Relaxed structures from a DFT study of a free-standing 0.21 nm thick (110) film of RuAl (Pm-3m); 1 atomic layer

They can include metastable forms, forms that only their symmetry keeps from distorting, and reference structures, such as a clean host or a free molecule. Many lattices were held, and may come from another functional.

A film (1 Al and 1 Ru atoms), relaxed in PBEsol:
2
Lattice="2.983 0 0 0 4.2186 0 0 0 15" pbc="T T F"
Ru 0 0 7.5
Al 1.492 2.109 7.5

A film (1 Al and 1 Ru atoms), relaxed in r2SCAN:
2
Lattice="2.983 0 0 0 4.2186 0 0 0 15" pbc="T T F"
Ru 0 0 7.5
Al 1.492 2.109 7.5

A film (1 Al and 1 Ru atoms, net moment 1.6 μB), relaxed in r2SCAN:
2
Lattice="2.983 0 0 0 4.2186 0 0 0 15" pbc="T T F"
Ru 0 0 7.5
Al 1.492 2.109 7.5
